Relaxed structures from a DFT study of gaseous ZnH(NEtMe); name: (ethylmethylamido)hydridozinc

They can include metastable forms and fragments. An ion may have rearranged or come apart. Learned potentials proposed many of the starting structures.

The neutral form of ZnH(NEtMe) (3 C, 9 H, 1 N and 1 Zn atoms, singlet), relaxed in ωB97X-D3(BJ):
14
pbc="F F F"
Zn 1.894 -0.607 -0.302
H 3.409 -0.758 -0.236
C 0.234 1.335 1.256
C -0.67 0.495 0.364
N 0.084 -0.463 -0.414
C -0.746 -1.279 -1.273
H 0.789 0.698 1.967
H -0.341 2.063 1.847
H 0.965 1.903 0.653
H -1.423 -0.023 0.996
H -1.25 1.168 -0.303
H -1.315 -0.669 -2.005
H -0.138 -1.995 -1.849
H -1.49 -1.868 -0.698

The anion of ZnH(NEtMe) (3 C, 9 H, 1 N and 1 Zn atoms, charge -1, doublet), relaxed in ωB97X-D3(BJ):
14
pbc="F F F"
Zn 1.941 -0.951 -0.559
H 3.184 -0.279 0.232
C 0.41 1.274 1.185
C -0.568 0.472 0.334
N 0.06 -0.541 -0.47
C -0.921 -1.25 -1.242
H 0.965 0.615 1.873
H -0.122 2.037 1.781
H 1.159 1.779 0.555
H -1.337 0.023 1.013
H -1.147 1.189 -0.303
H -1.497 -0.583 -1.931
H -0.44 -2.024 -1.863
H -1.686 -1.761 -0.606
